Relaxed surfaces of Pt3GaSi5 (Imm2)

Miller indices refer to the conventional cell with roughly a = 4.1 Å, b = 12.3 Å, c = 5.8 Å. A slab's termination, or an adsorbate's site, needn't be the most stable one. Unless it was free, the lattice is the bulk crystal's, which may come from another functional.

A (031) slab (4 Ga, 12 Pt and 20 Si atoms), relaxed in r2SCAN with the first 18 atoms held:
36
Lattice="4.091 0 0 2.0455 10.6091 0 0 0 25.95" pbc="T T F"
Si 4.091 7.068 10.45
Ga 2.045 3.526 10.463
Si 2.045 10.588 10.473
Pt 2.045 8.234 11.227
Pt 2.045 1.096 11.319
Pt 4.091 4.774 11.351
Si 4.091 2.353 12.088
Si 2.045 5.9 12.151
Si 4.091 9.374 12.161
Si 2.045 1.158 13.789
Si 4.091 4.678 13.813
Ga 2.045 8.225 13.803
Pt 4.091 2.324 14.566
Pt 2.045 5.795 14.659
Pt 4.091 9.474 14.69
Si 4.091 7.052 15.428
Si 2.045 3.464 15.5
Si 2.045 10.6 15.491
Ga 4.091 9.431 7.136
Si 4.091 2.392 7.229
Si 2.045 5.893 7.26
Pt 2.045 3.545 7.91
Pt 4.091 0.092 8.048
Pt 4.091 7.004 8.008
Si 2.045 8.268 8.715
Si 2.045 1.21 8.794
Si 4.091 4.678 8.819
Ga 4.091 2.31 17.148
Si 2.045 5.856 17.137
Si 4.091 9.388 17.16
Pt 4.091 7.018 17.908
Pt 2.045 3.562 17.998
Pt 2.045 10.499 17.962
Si 2.045 1.139 18.637
Si 4.091 4.688 18.674
Si 2.045 8.17 18.656

A (101) slab (4 Ga, 12 Pt and 20 Si atoms), relaxed in r2SCAN with the first 18 atoms held:
36
Lattice="7.0692 0 0 -3.5346 6.1457 0 0 0 25.9058" pbc="T T F"
Si 1.148 2.004 10.446
Si 4.683 4.142 10.446
Si 4.72 0 10.473
Pt 2.409 0 11.341
Pt 5.834 2.105 11.264
Pt 2.3 4.04 11.264
Ga 7.046 0 12.123
Si 3.508 2.063 12.121
Si -0.026 4.083 12.121
Si 2.352 0 13.809
Si 5.85 2.004 13.783
Si 2.315 4.142 13.783
Pt 3.467 2.105 14.6
Pt -0.068 4.04 14.6
Pt 0.042 0 14.678
Ga 4.678 0 15.459
Si 1.141 2.063 15.458
Si 4.675 4.083 15.458
Si 0.007 0 7.282
Si 3.498 2.021 7.275
Si -0.037 4.125 7.275
Pt 4.761 0 7.984
Pt 1.114 2.099 7.974
Pt 4.648 4.047 7.974
Ga 2.342 0 8.785
Si 5.854 2.059 8.776
Si 2.319 4.087 8.776
Si 3.477 1.999 17.13
Si -0.057 4.147 17.13
Si 7.048 0 17.166
Pt 1.1 2.109 17.892
Pt 4.635 4.036 17.892
Pt 4.725 0 18
Si 5.846 2.051 18.657
Si 2.311 4.094 18.657
Ga 2.298 0 18.822

A (051) slab (5 Ga, 15 Pt and 25 Si atoms), relaxed in r2SCAN with the first 17 atoms held:
45
Lattice="4.091 0 0 2.0455 15.6685 0 0 0 25.9383" pbc="T T F"
Si 4.091 2.133 10.864
Si 2.045 8.241 11.209
Pt 2.045 3.439 11.375
Ga 4.091 14.344 11.633
Si 4.091 4.751 12.044
Pt 4.091 0.085 12.233
Si 2.045 10.88 12.398
Si 2.045 1.355 12.775
Pt 4.091 12.152 12.987
Si 4.091 7.437 13.126
Si 2.045 13.544 13.47
Pt 2.045 8.742 13.636
Ga 2.045 3.979 13.894
Si 4.091 10.054 14.306
Pt 4.091 5.388 14.495
Si 4.091 0.515 14.66
Si 2.045 6.659 15.037
Ga 4.093 3.817 7.29
Pt 2.048 5.265 7.9
Si 2.048 0.287 8.016
Si 4.094 6.603 8.244
Pt 4.093 1.552 8.511
Si 2.048 12.515 8.741
Si 2.048 2.962 8.906
Ga 4.095 9 9.098
Pt 4.094 13.787 9.154
Si 2.048 15.108 9.778
Pt 2.047 10.404 9.983
Si 2.046 5.63 10.216
Si 4.092 11.674 10.495
Pt 4.091 6.837 10.802
Pt 2.045 1.795 15.151
Si 4.09 12.777 15.415
Si 4.09 3.119 15.673
Pt 2.044 14.113 15.974
Ga 2.043 9.237 16.191
Si 4.088 15.45 16.641
Pt 4.088 10.672 16.703
Si 4.09 5.712 16.952
Si 2.043 11.94 17.128
Pt 2.044 6.998 17.459
Si 2.044 2.108 17.679
Si 4.089 8.414 17.855
Pt 4.089 3.487 18.012
Si 2.043 4.786 18.539

A (010) slab (6 Ga, 18 Pt and 30 Si atoms), relaxed in r2SCAN with the first 26 atoms held:
54
Lattice="4.091 0 0 0 11.5303 0 0 0 32.7582" pbc="T T F"
Si 2.045 1.428 13.256
Si 2.045 4.322 13.314
Si 2.045 7.193 13.256
Si 2.045 10.087 13.314
Pt 0 5.723 13.357
Pt 0 11.488 13.357
Si 0 1.44 15.334
Pt 2.045 2.84 15.292
Si 0 7.205 15.334
Pt 2.045 8.606 15.292
Si 0 4.311 15.393
Si 0 10.076 15.393
Pt 0 0.092 17.397
Si 2.045 1.473 17.397
Ga 2.045 4.325 17.397
Pt 0 5.857 17.397
Si 2.045 7.239 17.397
Ga 2.045 10.091 17.397
Si 0 4.311 19.401
Si 0 10.076 19.401
Si 0 1.44 19.46
Pt 2.045 2.84 19.502
Si 0 7.205 19.46
Pt 2.045 8.606 19.502
Pt 0 5.723 21.438
Pt 0 11.488 21.438
Si 0 1.5 7.4
Si 0 4.162 7.36
Pt 2.045 2.833 7.475
Pt 0 5.865 9.136
Si 2.045 7.375 9.129
Si 2.045 9.855 9.077
Si 2.045 4.461 9.227
Pt 0 11.307 9.159
Si 2.045 1.268 9.287
Ga 0 1.413 11.208
Pt 2.045 2.981 11.226
Si 0 4.395 11.199
Ga 0 7.238 11.231
Pt 2.045 8.738 11.347
Si 0 10.077 11.254
Si 2.045 4.295 21.502
Si 2.045 10.141 21.496
Si 2.045 1.39 21.59
Si 2.045 7.23 21.572
Pt 2.045 2.893 23.52
Si 0 4.256 23.496
Ga 0 7.37 23.461
Pt 2.045 8.87 23.539
Si 0 10.264 23.65
Ga 0 1.276 23.845
Si 2.045 7.127 25.333
Si 2.045 4.473 25.391
Pt 0 5.756 25.362
